Relaxed structures: BaCa2P2

In BaCa2P2, every P atom was replaced by As, Sb or Bi. Each began in the structure of BaCa2P2, and the atoms and the lattice relaxed within its symmetry.

BaCa2P2 (P-3m1), relaxed in LDA (ABINIT):
{"group": "P-3m1", "cell": {"a": 4.673, "c": 7.643}, "sites": [["Ba", "1a", 0, 0, 0], ["Ca", "2d", "1/3", "2/3", 0.3623], ["P", "2d", "1/3", "2/3", 0.7428]]}

BaCa2As2 (P-3m1), relaxed in r2SCAN (VASP):
{"group": "P-3m1", "cell": {"a": 4.881, "c": 8.003}, "sites": [["As", "2d", "1/3", "2/3", 0.7437], ["Ba", "1a", 0, 0, 0], ["Ca", "2d", "1/3", "2/3", 0.3623]]}

BaCa2As2 (P-3m1), relaxed in LDA (ABINIT):
{"group": "P-3m1", "cell": {"a": 4.779, "c": 7.78}, "sites": [["As", "2d", "1/3", "2/3", 0.7453], ["Ba", "1a", 0, 0, 0], ["Ca", "2d", "1/3", "2/3", 0.3621]]}

BaCa2As2 (P-3m1), relaxed in HSE06 (VASP):
{"group": "P-3m1", "cell": {"a": 4.881, "c": 7.992}, "sites": [["As", "2d", "1/3", "2/3", 0.7446], ["Ba", "1a", 0, 0, 0], ["Ca", "2d", "1/3", "2/3", 0.3618]]}

BaCa2Sb2 (P-3m1), relaxed in r2SCAN (VASP):
{"group": "P-3m1", "cell": {"a": 5.195, "c": 8.395}, "sites": [["Ba", "1a", 0, 0, 0], ["Ca", "2d", "1/3", "2/3", 0.3631], ["Sb", "2d", "1/3", "2/3", 0.7488]]}

BaCa2Sb2 (P-3m1), relaxed in LDA (ABINIT):
{"group": "P-3m1", "cell": {"a": 5.076, "c": 8.118}, "sites": [["Ba", "1a", 0, 0, 0], ["Ca", "2d", "1/3", "2/3", 0.3623], ["Sb", "2d", "1/3", "2/3", 0.7511]]}

BaCa2Sb2 (P-3m1), relaxed in HSE06 (VASP):
{"group": "P-3m1", "cell": {"a": 5.194, "c": 8.364}, "sites": [["Ba", "1a", 0, 0, 0], ["Ca", "2d", "1/3", "2/3", 0.3624], ["Sb", "2d", "1/3", "2/3", 0.7499]]}

BaCa2Bi2 (P-3m1), relaxed in r2SCAN (VASP):
{"group": "P-3m1", "cell": {"a": 5.268, "c": 8.498}, "sites": [["Ba", "1a", 0, 0, 0], ["Bi", "2d", "1/3", "2/3", 0.7514], ["Ca", "2d", "1/3", "2/3", 0.3635]]}

BaCa2Bi2 (P-3m1), relaxed in HSE06 (VASP):
{"group": "P-3m1", "cell": {"a": 5.277, "c": 8.471}, "sites": [["Ba", "1a", 0, 0, 0], ["Bi", "2d", "1/3", "2/3", 0.7528], ["Ca", "2d", "1/3", "2/3", 0.3629]]}

BaCa2As2 (P-3m1), held on the lattice of BaCa2P2, relaxed in r2SCAN (VASP):
{"group": "P-3m1", "cell": {"a": 4.772, "c": 7.852}, "sites": [["As", "2d", "1/3", "2/3", 0.7463], ["Ba", "1a", 0, 0, 0], ["Ca", "2d", "1/3", "2/3", 0.3627]]}

BaCa2As2 (P-3m1), held on the lattice of BaCa2P2, relaxed in PBEsol (VASP):
{"group": "P-3m1", "cell": {"a": 4.725, "c": 7.718}, "sites": [["As", "2d", "1/3", "2/3", 0.7495], ["Ba", "1a", 0, 0, 0], ["Ca", "2d", "1/3", "2/3", 0.3621]]}

BaCa2As2 (P-3m1), held on the lattice of BaCa2P2, relaxed in LDA (ABINIT):
{"group": "P-3m1", "cell": {"a": 4.673, "c": 7.642}, "sites": [["As", "2d", "1/3", "2/3", 0.7479], ["Ba", "1a", 0, 0, 0], ["Ca", "2d", "1/3", "2/3", 0.3629]]}

BaCa2As2 (P-3m1), held on the lattice of BaCa2P2, relaxed in HSE06 (VASP):
{"group": "P-3m1", "cell": {"a": 4.766, "c": 7.839}, "sites": [["As", "2d", "1/3", "2/3", 0.7473], ["Ba", "1a", 0, 0, 0], ["Ca", "2d", "1/3", "2/3", 0.3622]]}
